Relaxed point defects in Zr2NSc (R3m)

Each is one defect in a periodic cell, named by the atoms that it adds and removes. Nearby atoms may have rearranged, and its site needn't be the most stable one. Unless it was free, the lattice is the bulk crystal's, which may come from another functional.

O in place of one N atom (N34OSc35Zr70), relaxed in r2SCAN:
140
Lattice="8.0335 2.7829 0 1.6067 8.3487 0 1.6067 0.9276 39.0631" pbc="T T T"
N 1.607 0.927 1.285
N 3.214 3.711 1.285
N 6.426 3.711 1.282
N 1.607 6.494 1.282
N 4.82 6.493 1.286
N 8.033 6.494 1.285
N 6.427 9.276 1.282
Sc 3.21 1.857 2.584
Sc 1.607 4.634 2.584
Sc 4.818 4.639 2.582
Sc 8.037 4.64 2.584
Sc 3.215 7.423 2.582
Sc 6.427 7.419 2.582
Sc 8.034 10.204 2.593
N 1.607 2.783 3.884
N 4.827 2.779 3.898
N 3.207 5.572 3.891
N 6.425 5.557 3.891
N 4.829 8.351 3.891
N 8.033 8.357 3.898
N 9.633 11.127 3.898
Sc 6.426 3.748 5.13
Sc 1.64 6.475 5.13
Sc 6.394 9.257 5.13
Sc 1.597 0.928 5.155
Sc 3.217 3.702 5.155
Sc 4.82 6.493 5.155
Sc 8.039 6.501 5.155
N 3.228 1.859 6.47
N 1.596 4.65 6.47
N 4.829 4.627 6.47
N 8.029 4.624 6.47
N 3.199 7.419 6.47
N 6.432 7.435 6.47
O 8.033 10.204 6.473
Sc 1.607 2.783 7.732
Sc 3.209 5.573 7.733
Sc 6.423 5.559 7.733
Sc 4.828 8.349 7.733
Sc 4.787 2.802 7.756
Sc 8.034 8.311 7.756
Sc 9.673 11.151 7.756
N 1.598 0.925 9.056
N 3.22 3.704 9.056
N 6.427 3.703 9.052
N 1.599 6.497 9.052
N 4.82 6.494 9.066
N 8.035 6.503 9.056
N 6.433 9.281 9.052
Sc 3.21 1.853 10.293
Sc 1.611 4.637 10.293
Sc 4.821 4.642 10.292
Sc 8.033 4.643 10.293
Sc 3.217 7.419 10.292
Sc 6.423 7.42 10.292
Sc 8.033 10.204 10.283
N 1.607 2.783 11.69
N 4.819 2.783 11.697
N 3.212 5.565 11.692
N 6.428 5.565 11.692
N 4.82 8.35 11.692
N 8.034 8.348 11.697
N 9.64 11.133 11.697
Sc 1.606 0.928 12.828
Sc 3.214 3.71 12.828
Sc 6.426 3.711 12.826
Sc 4.82 6.494 12.831
Sc 8.034 6.494 12.828
Sc 6.427 9.276 12.826
Sc 9.641 9.277 12.826
Zr 1.607 2.783 15.659
Zr 4.821 2.783 15.659
Zr 3.213 5.566 15.658
Zr 6.427 5.566 15.658
Zr 4.82 8.349 15.658
Zr 8.034 8.35 15.66
Zr 9.639 11.132 15.66
Zr 1.607 0.928 18.191
Zr 3.214 3.711 18.192
Zr 6.427 3.711 18.191
Zr 4.82 6.494 18.192
Zr 8.034 6.494 18.192
Zr 6.427 9.277 18.191
Zr 9.64 9.277 18.192
Zr 1.607 2.783 20.787
Zr 4.82 2.783 20.788
Zr 3.213 5.566 20.788
Zr 6.427 5.566 20.788
Zr 4.82 8.349 20.788
Zr 8.034 8.349 20.788
Zr 9.64 11.132 20.788
Zr 1.607 0.928 23.396
Zr 3.213 3.711 23.396
Zr 6.427 3.711 23.396
Zr 4.82 6.494 23.396
Zr 8.034 6.494 23.396
Zr 6.427 9.277 23.396
Zr 9.64 9.277 23.396
Zr 1.606 2.783 25.984
Zr 4.82 2.783 25.984
Zr 3.213 5.566 25.984
Zr 6.427 5.566 25.984
Zr 4.82 8.349 25.984
Zr 8.033 8.349 25.984
Zr 9.64 11.131 25.985
Zr 1.607 0.927 28.589
Zr 3.213 3.71 28.589
Zr 6.427 3.71 28.589
Zr 4.82 6.493 28.589
Zr 8.034 6.493 28.589
Zr 6.427 9.276 28.589
Zr 9.64 9.276 28.589
Zr 4.82 2.783 31.186
Zr 3.213 5.566 31.187
Zr 6.427 5.566 31.187
Zr 9.64 5.566 31.186
Zr 4.82 8.348 31.187
Zr 8.034 8.349 31.187
Zr 9.64 11.131 31.186
Zr 1.607 0.927 33.776
Zr 3.214 3.71 33.775
Zr 6.427 3.71 33.776
Zr 4.82 6.493 33.775
Zr 8.034 6.493 33.775
Zr 6.427 9.276 33.775
Zr 9.64 9.276 33.776
Zr 4.821 2.783 36.383
Zr 3.213 5.566 36.384
Zr 6.427 5.565 36.384
Zr 9.64 5.565 36.384
Zr 4.82 8.348 36.384
Zr 8.034 8.348 36.384
Zr 9.64 11.131 36.386
Zr 1.606 0.928 39.035
Zr 3.213 3.71 39.03
Zr 6.427 3.71 39.035
Zr 4.819 6.494 39.033
Zr 8.034 6.493 39.033
Zr 6.427 9.277 39.033
Zr 9.641 9.277 39.035
